Relaxed structures: Fm-3m Rb2O(111) on Pnma MoO3(100)

3 cells of Rb2O(111) on 4 of MoO3(100), with [11-2] along [001]; the film is strained by +3.7% and −5.0% in the plane and +1.6% along its normal. The learned potential PET-MAD placed the film on the substrate, for up to three pairs of terminations. DFT then relaxed up to 6 Å on each side of the interface, with the rest of the substrate held and the rest of the film rigid, and the same atoms of each slab alone.

The interface (24 Mo, 87 O and 30 Rb atoms), relaxed in r2SCAN+rVV10:
141
Lattice="0 7.8029 0 -7.3737 -3.9015 0 0 0 53.76" pbc="T T F"
O -6.455 0.112 6.863
O -2.768 0.112 6.863
O -6.455 4.014 6.863
O -2.768 4.014 6.863
Mo -6.454 0.282 8.52
Mo -2.768 0.282 8.52
Mo -6.454 4.184 8.52
Mo -2.768 4.184 8.52
O -6.456 -1.886 8.736
O -6.456 2.015 8.736
O -2.769 2.015 8.736
O -2.769 5.917 8.736
O -4.612 -0.015 9.061
O -0.925 -0.015 9.061
O -4.612 3.886 9.061
O -0.925 3.886 9.061
O -6.456 0.001 10.898
O -2.769 0.001 10.898
O -6.456 3.903 10.898
O -2.769 3.903 10.898
O -4.614 -2.022 11.197
O -4.614 1.88 11.197
O -0.927 1.88 11.197
O -0.927 5.781 11.197
Mo -4.61 -0.292 11.425
Mo -0.923 -0.292 11.425
Mo -4.61 3.609 11.425
Mo -0.923 3.609 11.425
O -4.609 -0.134 13.09
O -0.922 -0.134 13.09
O -4.609 3.767 13.09
O -0.922 3.767 13.09
O -6.452 -2.085 13.685
O -6.452 1.817 13.685
O -2.765 1.817 13.685
O -2.765 5.718 13.685
Mo -6.452 -2.25 15.351
Mo -6.452 1.651 15.351
Mo -2.765 1.651 15.351
Mo -2.765 5.553 15.351
O -6.452 -0.082 15.573
O -2.765 -0.082 15.573
O -6.452 3.819 15.573
O -2.765 3.819 15.573
O -4.609 -1.951 15.881
O -4.609 1.95 15.881
O -0.922 1.95 15.881
O -0.922 5.852 15.881
O -6.452 -1.95 17.702
O -6.452 1.951 17.702
O -2.765 1.951 17.702
O -2.765 5.852 17.702
O -4.609 0.082 18.01
O -0.922 0.082 18.01
O -4.609 3.984 18.01
O -0.922 3.984 18.01
Mo -4.609 -1.651 18.232
Mo -4.609 2.25 18.232
Mo -0.922 2.25 18.232
Mo -0.922 6.152 18.232
O -4.609 -1.817 19.898
O -4.609 2.085 19.898
O -0.922 2.085 19.898
O -0.922 5.986 19.898
O -6.452 0.134 20.493
O -2.765 0.134 20.493
O -6.452 4.035 20.493
O -2.765 4.035 20.493
Mo -6.454 0.303 22.152
Mo -2.764 0.303 22.152
Mo -6.454 4.211 22.151
Mo -2.763 4.211 22.151
O -6.464 -1.858 22.369
O -6.442 2.037 22.372
O -2.774 2.037 22.372
O -2.756 5.945 22.368
O -4.609 0.01 22.723
O -0.926 0.032 22.703
O -0.918 3.932 22.703
O -4.609 3.956 22.689
O -6.46 -0.047 24.522
O -2.758 -0.049 24.521
O -6.445 3.884 24.474
O -2.772 3.885 24.474
O -4.608 1.909 24.784
O -0.95 1.908 24.901
O -0.892 5.809 24.904
O -4.61 -1.985 25.006
Mo -4.609 -0.169 25.023
Mo -0.906 -0.18 25.038
Mo -4.609 3.703 25.013
Mo -0.938 3.721 25.039
O -0.816 -0.053 26.739
O -4.608 0.111 26.719
O -4.607 3.701 26.717
O -1.028 3.843 26.74
Rb -6.609 1.725 28.088
Rb -2.611 1.717 28.099
Rb -4.632 -1.984 28.569
O -6.893 -0.57 30.002
O -2.357 -0.567 30.004
O -4.625 3.289 29.967
Rb -7.228 -3.293 30.336
Rb -2.012 4.516 30.3
Rb -4.625 0.7 30.832
Rb -7.122 -0.562 32.717
Rb -2.132 -0.565 32.718
Rb -4.614 3.491 32.672
O -7.079 -3.086 33.812
O -4.621 0.815 33.812
O -2.163 4.716 33.812
Rb -4.623 -1.798 34.8
Rb -7.081 2.104 34.8
Rb -2.165 2.104 34.8
Rb -7.08 -3.073 36.756
Rb -4.623 0.828 36.756
Rb -2.165 4.73 36.756
O -4.621 -1.786 37.745
O -7.079 2.115 37.745
O -2.163 2.115 37.745
Rb -7.081 -0.497 38.733
Rb -2.165 -0.497 38.733
Rb -4.623 3.404 38.733
Rb -4.623 -1.773 40.688
Rb -7.08 2.129 40.688
Rb -2.165 2.129 40.688
O -7.079 -0.486 41.678
O -2.163 -0.486 41.678
O -4.621 3.416 41.678
Rb -7.08 -3.041 42.685
Rb -4.623 0.86 42.685
Rb -2.165 4.761 42.685
Rb -7.08 -0.306 44.657
Rb -2.164 -0.306 44.657
Rb -4.622 3.596 44.657
O -7.092 -2.937 45.621
O -4.634 0.964 45.621
O -2.176 4.866 45.621
Rb -4.619 -1.529 46.82
Rb -7.077 2.373 46.82
Rb -2.161 2.373 46.82

The strained slab of Fm-3m Rb2O(111) alone (15 O and 30 Rb atoms), relaxed in r2SCAN+rVV10:
45
Lattice="0 7.8029 0 -7.3737 -3.9015 0 0 0 32" pbc="T T F"
Rb -4.619 -2.061 7.025
Rb -7.086 1.843 7.026
Rb -2.158 1.842 7.027
O -2.164 -0.676 8.148
O -7.084 -0.675 8.15
O -4.623 3.228 8.152
Rb -7.077 -3.285 9.12
Rb -4.623 0.619 9.113
Rb -2.165 4.518 9.119
Rb -7.078 -0.547 11.073
Rb -2.164 -0.547 11.071
Rb -4.62 3.353 11.073
O -7.077 -3.116 12.066
O -4.619 0.785 12.066
O -2.161 4.687 12.066
Rb -4.621 -1.828 13.054
Rb -7.079 2.074 13.054
Rb -2.163 2.074 13.054
Rb -7.079 -3.103 15.01
Rb -4.621 0.798 15.01
Rb -2.163 4.7 15.01
O -4.619 -1.816 15.999
O -7.077 2.086 15.999
O -2.161 2.086 15.999
Rb -7.079 -0.527 16.987
Rb -2.163 -0.527 16.987
Rb -4.621 3.374 16.987
Rb -4.621 -1.802 18.942
Rb -7.079 2.099 18.942
Rb -2.163 2.099 18.942
O -7.077 -0.515 19.932
O -2.161 -0.515 19.932
O -4.619 3.386 19.932
Rb -7.079 -3.071 20.94
Rb -4.621 0.83 20.94
Rb -2.163 4.732 20.94
Rb -7.078 -0.336 22.911
Rb -2.163 -0.336 22.911
Rb -4.62 3.566 22.911
O -7.09 -2.967 23.876
O -4.632 0.934 23.876
O -2.174 4.836 23.876
Rb -4.617 -1.558 25.074
Rb -7.075 2.343 25.074
Rb -2.159 2.343 25.074
